Relaxed point defects in TiScY2Ge2 (P42/mmc)

Each is one defect in a periodic cell, named by the atoms that it adds and removes. Nearby atoms may have rearranged, and its site needn't be the most stable one. Unless it was free, the lattice is the bulk crystal's, which may come from another functional.

One interstitial N atom (Ge20NSc10Ti10Y20, net moment 29 μB), relaxed in r2SCAN with the lattice free:
61
Lattice="8.3129 -4.1688 0 4.1565 8.3378 0 0 0 15.4521" pbc="T T T"
Ge 8.287 -2.113 1.937
Ge 4.164 2.056 1.934
Ge 8.28 2.087 1.934
Ge 8.3 6.24 1.949
Ge 4.157 6.256 1.937
Y 10.379 -0.013 2.583
Y 2.073 -0.009 2.682
Y 6.238 -0.017 2.674
Y 6.206 4.16 2.674
Y 10.371 4.151 2.682
Y 8.304 -2.096 5
Y 4.143 2.073 5
Y 8.301 2.07 5
Y 4.14 6.238 5
Y 8.3 6.24 5.002
Ge 2.065 -0.013 5.747
Ge 6.223 -0.013 5.747
Ge 10.379 -0.013 5.726
Ge 6.222 4.155 5.747
Ge 10.379 4.155 5.747
Sc 6.224 -2.094 7.703
Ti 4.139 -0.012 7.703
Ti 8.31 -0.013 7.703
Sc 2.064 2.073 7.703
Sc 6.222 2.071 7.703
Sc 10.38 2.07 7.703
Ti 4.134 4.156 7.703
Ti 8.305 4.154 7.703
Ti 12.457 4.156 7.703
Sc 6.221 6.236 7.703
Ge 2.065 -0.013 9.659
Ge 6.223 -0.013 9.659
Ge 10.379 -0.013 9.679
Ge 6.222 4.155 9.659
Ge 10.379 4.155 9.659
Y 8.304 -2.096 10.405
Y 4.143 2.073 10.405
Y 8.301 2.07 10.405
Y 4.14 6.238 10.405
Y 8.3 6.24 10.404
Y 2.073 -0.009 12.723
Y 6.238 -0.017 12.731
Y 6.206 4.16 12.731
Y 10.371 4.151 12.723
Y 10.379 -0.013 12.822
Ge 8.287 -2.113 13.468
Ge 4.164 2.056 13.471
Ge 8.28 2.087 13.471
Ge 8.3 6.24 13.456
Ge 4.157 6.256 13.468
Sc 6.213 -2.12 15.429
Ti 4.179 -0.045 15.429
Ti 8.368 -0.025 15.429
N 10.379 -0.013 15.429
Sc 2.072 2.001 15.429
Sc 6.222 2.071 15.429
Sc 10.372 2.141 15.429
Ti 4.076 4.167 15.429
Ti 8.265 4.187 15.429
Ti 12.457 4.156 15.429
Sc 6.231 6.262 15.429
